Relaxed structures: amorphous Fe57P24Si19

A learned potential made each cell by melting and quenching, and DFT then relaxed it at 0 K.

A cell of the glass, with its volume free (Fe57P24Si19), relaxed in r2SCAN:
100
Lattice="10.5723 0 0 0 10.5723 0 0 0 10.5723" pbc="T T T"
P 1.107 6.024 0.266
Fe 6.13 7.624 0.417
P 9.606 8.158 0.518
Fe 3.939 8.835 0.499
Fe 0.874 2.116 0.642
Fe 2.561 0.314 0.684
Fe 10.352 10.443 0.879
Si 3.074 2.807 1.149
Fe 1.243 8.292 1.115
Fe 8.842 2.139 1.205
Si 6.009 9.896 1.187
Fe 3.767 5.296 1.346
Fe 9.828 6.2 1.447
P 6.497 2.691 1.457
Fe 4.737 1.147 1.6
P 8.548 4.434 1.738
Fe 6.414 5.053 1.658
Fe 8.079 9.171 1.661
P 7.699 6.922 2.013
P 3.353 7.402 2.168
Si 0.402 3.735 2.254
Fe 1.595 5.795 2.465
P 1.541 10.186 2.618
Fe 4.75 3.269 2.816
Fe 3.927 9.696 2.784
Fe 0.051 1.404 2.854
Si 8.466 0.486 3.035
Fe 2.415 1.656 3.033
P 4.999 5.523 3.221
P 0.047 7.273 3.223
Si 2.881 4.208 3.518
Fe 10.122 9.393 3.471
Fe 8.953 2.97 3.583
Fe 2.021 8.241 3.689
Fe 6.691 2.158 3.797
Si 7.9 8.525 3.819
Fe 6.336 10.326 3.751
P 4.466 1.115 3.961
Fe 9.706 5.312 3.966
Fe 6.904 6.391 4.011
Fe 0.93 3.818 4.518
P 7.446 4.329 4.539
Si 1.707 6.099 4.8
Fe 4.196 6.793 4.78
Si 5.742 8.389 4.815
Si 1.07 1.558 4.954
Fe 2.748 0.002 5.091
Fe 5.328 4.412 5.174
Fe 9.417 1.013 5.286
Fe 3.194 2.652 5.286
P 0.437 9.821 5.403
Si 8.51 6.829 5.539
Fe 0.076 7.634 5.528
P 3.104 8.507 5.709
Si 7.027 0.697 5.86
Si 9.553 3.371 5.854
Fe 8.652 9.339 5.941
Fe 7.279 3.035 6.323
Si 4.66 10.362 6.448
P 4.907 2.818 6.588
Si 2.217 4.301 6.565
Fe 0.084 5.33 6.563
P 4.812 6.009 6.761
Fe 2.601 6.577 6.86
P 2.445 0.958 7.017
Fe 0.745 2.495 7.045
Fe 4.873 8.202 7.006
Si 7.731 5.127 7.253
Fe 1.533 9.177 7.297
Si 10.188 0.338 7.433
P 7.104 8.601 7.386
Fe 8.996 6.981 7.741
Fe 5.782 1.317 7.78
P 0.625 7.152 7.875
Fe 5.61 4.372 8.023
Fe 3.274 2.727 8.18
Fe 9.398 3.897 8.199
Fe 8.004 10.553 8.163
Fe 6.439 6.762 8.431
P 7.62 2.39 8.474
Si 3.445 5.089 8.621
Fe 3.57 10.394 8.61
Fe 1.269 0.773 9.063
P 0.901 3.046 9.131
Fe 10.307 9.136 9.108
Fe 5.823 9.628 9.108
P 4.468 7.763 9.181
Fe 9.519 1.532 9.443
Fe 2.288 7.103 9.38
Fe 7.979 8.339 9.605
Si 8.61 5.878 9.735
P 1.953 9.292 9.749
P 4.46 1.231 9.881
Si 5.896 5.432 10.133
Fe 7.593 3.766 10.243
Fe 6.599 1.381 10.261
Fe 4.89 3.393 10.29
Fe 2.208 4.295 10.309
P 8.15 10.498 10.482
Fe 10.099 4.147 10.563

A cell of the glass, with its volume free (Fe57P24Si19), relaxed in r2SCAN:
100
Lattice="10.5942 0 0 0 10.5942 0 0 0 10.5942" pbc="T T T"
Fe 5.586 2.406 0.151
Si 5.636 4.869 0.164
P 5.765 0.066 0.394
Fe 1.12 1.948 0.417
Fe 0.355 10.274 0.538
P 2.328 6.409 0.649
Si 7.615 7.62 0.589
Si 8.574 0.13 0.819
Si 10.058 8.228 1.088
Si 3.389 2.57 1.247
P 0.513 4.109 1.288
Fe 4.529 6.587 1.294
Fe 4.481 9.178 1.583
Fe 2.708 0.482 1.743
Fe 2.061 8.562 1.72
Fe 9.626 2.154 1.813
Fe 2.538 4.662 1.92
Fe 6.989 9.609 1.859
Fe 4.994 3.891 2.025
Fe 6.988 5.509 1.974
Fe 0.596 6.387 2.104
P 7.064 3.067 2.218
Fe 5.364 1.197 2.338
Si 9.204 5.223 2.289
P 0.748 0.855 2.51
Fe 8.624 7.534 2.677
Si 6.197 7.64 2.747
Fe 9.646 10.007 2.724
Fe 7.763 1.171 3.301
Si 4.38 5.555 3.414
P 0.146 8.074 3.436
Fe 0.351 3.969 3.528
P 3.517 8.281 3.539
P 1.898 5.698 3.747
Fe 3.98 2.556 3.836
P 7.805 9.485 3.833
Si 3.546 0.241 3.853
Fe 1.431 9.799 3.927
Fe 8.565 3.651 4.039
Fe 5.432 9.445 4.072
Si 7.567 5.859 4.25
Fe 6.084 4.021 4.283
Fe 10.463 1.534 4.511
Fe 9.981 6.213 4.534
P 5.685 1.067 4.603
P 1.925 2.722 4.705
Fe 3.318 6.654 5.114
Fe 7.407 7.885 5.117
Fe 9.67 9.585 5.2
P 8.423 1.841 5.438
Si 1.236 7.694 5.515
Fe 3.065 9.236 5.616
Si 4.121 4.28 5.679
Fe 1.609 4.684 5.668
P 5.22 8.007 5.702
Fe 7.269 10.582 5.736
Si 9.935 4.274 5.908
Fe 5.82 5.922 6.004
Si 7.351 3.984 6.243
Si 1.174 10.582 6.151
Fe 5.265 2.231 6.424
Fe 1.066 2.242 6.656
P 8.857 8.086 6.745
Fe 5.02 10.209 6.685
Fe 10.367 6.42 6.947
Fe 9.605 0.602 6.951
Si 3.199 1.272 7.096
P 2.572 5.778 7.297
Fe 0.346 8.788 7.446
Fe 4.116 7.42 7.546
Fe 6.689 8.266 7.462
Fe 7.488 2.144 7.629
Fe 3.158 3.583 7.68
P 7.141 6.002 7.788
Fe 8.846 4.678 7.917
Si 9.824 2.631 7.978
Fe 0.806 4.552 7.975
Si 4.752 5.25 8.009
P 7.639 10.536 7.973
Fe 3.123 9.876 8.237
P 2.1 7.878 8.314
P 4.909 2.714 8.608
Fe 0.87 0.449 8.684
Fe 5.586 0.566 8.833
P 1.501 2.748 8.927
Fe 6.548 4.121 8.889
Fe 8.723 7.308 8.971
P 5.15 8.922 8.963
P 10.249 5.745 9.434
Si 9.71 9.4 9.36
Fe 9.177 1.089 9.538
Fe 3.225 1.577 9.64
Fe 5.928 6.843 9.629
Fe 7.267 9.444 9.769
P 7.91 2.808 10.054
Fe 10.028 3.637 10.076
Fe 0.794 7.477 10.059
Fe 3.485 8.014 10.123
Fe 8.099 5.267 10.365
P 2.493 10.077 10.401

A cell of the glass, with its volume free (Fe57P24Si19), relaxed in r2SCAN:
100
Lattice="10.5891 0 0 0 10.5891 0 0 0 10.5891" pbc="T T T"
Fe 7.232 0.122 0.081
Si 6.41 4.917 0.067
Si 9.087 1.615 0.207
Fe 0.131 3.495 0.284
Fe 3.248 5.594 0.54
Fe 1.853 9.399 0.542
P 1.064 5.445 0.582
P 8.784 4.721 0.844
Fe 5.512 7.034 0.799
P 7.172 8.5 0.823
Si 5.44 1.595 0.918
Fe 9.707 7.383 0.935
Fe 4.872 9.876 0.904
Fe 7.332 2.93 0.992
P 3.383 7.898 1.146
Fe 0.139 0.652 1.585
P 2.482 0.72 1.651
Fe 2.894 2.95 1.699
Si 4.627 4.598 2.007
Fe 1.384 7.054 2.106
P 0.735 2.708 2.175
P 0.238 9.009 2.152
Fe 8.65 9.427 2.152
Fe 6.834 0.915 2.553
Fe 9.322 3.786 2.819
P 6.157 6.443 2.833
Fe 5.99 8.789 2.81
Fe 3.982 6.898 2.949
Fe 3.163 9.477 2.927
P 8.949 0.807 3.031
Si 6.976 3.412 3.174
P 10.493 5.645 3.158
P 4.967 0.119 3.331
Fe 9.658 7.548 3.787
Fe 2.903 1.263 3.925
Si 3.471 3.608 3.946
Fe 1.203 4.015 3.862
Fe 8.013 5.707 3.935
Fe 0.055 1.688 3.992
Fe 5.401 4.835 4.094
P 7.754 8.591 4.079
Si 2.233 6.043 4.203
Fe 1.227 8.345 4.212
Fe 5.383 2.103 4.277
P 1.186 10.51 4.394
Fe 8.104 2.076 4.796
P 3.652 8.069 4.754
Fe 5.807 7.444 4.924
Fe 9.404 10.03 4.92
Fe 6.583 10.369 5.094
Si 9.888 3.599 5.177
Si 1.621 2.549 5.615
Si 4.321 0.657 5.701
Si 6.404 3.592 5.712
Fe 2.681 9.761 5.794
P 9.208 6.213 5.874
Fe 2.159 4.695 6.214
Si 4.54 5.304 6.193
Si 10.527 8.093 6.156
Fe 4.005 2.933 6.256
Fe 7.001 5.834 6.31
Fe 2.113 7.205 6.291
P 8.178 0.605 6.475
Fe 10.201 1.694 6.564
P 1.218 0.341 7.044
P 6.686 8.008 6.97
Fe 5.196 9.58 7.001
Fe 6.094 1.494 7.071
Fe 8.182 3.084 7.13
Fe 10.135 4.575 7.274
Fe 4.818 7.045 7.524
P 3.286 8.528 7.495
Fe 9.778 9.851 7.463
Fe 8.621 7.477 7.808
P 1.357 5.838 7.914
Fe 3.326 0.382 7.984
Fe 5.95 4.168 8.033
Fe 1.81 2.447 8.095
P 7.979 5.409 8.227
Fe 3.441 4.829 8.38
Fe 1.359 9.143 8.353
Si 4.244 2.55 8.512
Fe 8.417 1.072 8.572
Si 10.205 2.541 8.704
P 8.225 9.483 9.026
Si 5.492 0.066 9.098
P 10.224 8.032 9.284
Fe 6.347 8.451 9.3
Si 6.668 2.341 9.392
Fe 8.483 3.759 9.463
Fe 10.147 5.766 9.491
P 4.383 6.593 9.545
Si 1.316 0.581 9.617
Fe 3.83 8.897 9.569
Fe 1.823 7.135 9.824
Si 2.446 3.529 10.087
Fe 7.912 6.543 10.216
Fe 3.507 1.107 10.267
Fe 9.968 10.022 10.261
Fe 4.765 3.478 10.536

A cell of the glass, with its volume free (Fe57P24Si19), relaxed in r2SCAN:
100
Lattice="10.5716 0 0 0 10.5716 0 0 0 10.5716" pbc="T T T"
Fe 5.291 10.368 0.215
Si 8.188 3.238 0.287
Si 2.915 0.115 0.545
Si 3.522 6.956 0.469
Fe 0.436 0.82 0.822
Fe 1.312 8.872 0.819
Fe 10.498 3.492 0.941
Fe 5.813 7.673 0.861
Fe 7.698 9.649 1.135
P 0.698 5.596 1.226
Fe 9.025 5.786 1.183
P 9.739 8.122 1.206
P 5.332 3.447 1.455
Fe 3.127 3.715 1.567
Si 6.484 0.974 1.906
Fe 8.602 1.75 1.922
Fe 3.657 8.818 1.878
P 1.786 2.03 2.13
Fe 6.584 5.339 2.134
Fe 4.204 1.27 2.188
Si 7.635 7.432 2.23
Fe 2.466 6.21 2.349
Si 9.715 10.398 2.331
P 5.749 9.361 2.386
Si 8.466 4.024 2.595
Si 4.743 6.857 2.773
P 1.82 8.161 2.935
Fe 2.004 10.464 2.878
Si 10.42 2.662 3.22
Fe 6.466 2.804 3.31
Fe 0.11 5.039 3.297
Fe 4.63 4.564 3.378
Fe 9.166 8.583 3.551
P 2.314 4.461 3.75
Fe 8.55 6.065 3.889
P 8.129 1.595 4.07
Fe 3.112 2.254 4.062
P 3.731 10.512 4.347
Fe 4.992 8.6 4.376
Si 6.663 4.852 4.532
Si 7.198 9.016 4.596
P 10.362 10.365 4.616
Fe 5.859 0.664 4.709
P 10.377 6.968 4.675
Fe 1.823 6.211 4.94
Fe 1.086 8.69 4.865
Si 9.507 4.148 5.078
Fe 4.41 6.196 5.104
P 5.183 2.862 5.195
Fe 9.991 1.94 5.301
Fe 1.797 0.518 5.4
Fe 8.361 0.068 5.57
P 3.069 7.989 5.569
Fe 3.378 4.049 5.75
Si 6.472 7.068 5.83
Si 1.442 2.753 5.895
Fe 7.354 2.789 5.913
Fe 8.937 7.974 6.062
Fe 8.045 5.404 6.336
Fe 4.074 1.098 6.405
Fe 0.837 7.355 6.939
P 1.845 5.329 6.972
Fe 6.667 9.216 7.042
Si 6.618 0.899 7.127
Fe 4.637 7.653 7.214
Fe 2.487 9.441 7.198
Fe 0.014 9.978 7.215
P 9.205 1.365 7.256
Fe 9.73 3.625 7.336
Si 4.221 5.334 7.425
P 1.914 1.23 7.569
Fe 5.135 3.003 7.677
P 4.642 9.872 7.733
P 7.114 4.137 7.793
Si 9.515 6.434 7.817
Fe 2.026 3.416 8.056
Fe 7.064 6.783 8.103
P 8.62 8.857 8.074
Fe 2.654 6.773 8.642
Fe 7.796 2.208 8.678
Fe 3.74 1.089 8.94
P 1.159 8.449 8.906
Fe 10.563 1.792 9.007
Fe 8.796 4.847 9.297
Si 5.918 8.474 9.267
Fe 1.474 10.55 9.327
P 0.388 4.087 9.37
Fe 4.925 6.188 9.432
Fe 7.355 10.328 9.351
P 5.852 1.657 9.626
Fe 3.565 8.913 9.593
Si 3.962 3.776 9.697
Fe 0.102 6.774 9.92
Fe 9.866 9.52 9.877
Fe 6.25 3.863 9.961
Fe 8.247 7.626 10.059
Fe 2.187 5.111 10.301
P 8.903 1.002 10.415
Fe 2.068 2.39 10.355
P 6.913 5.912 10.518
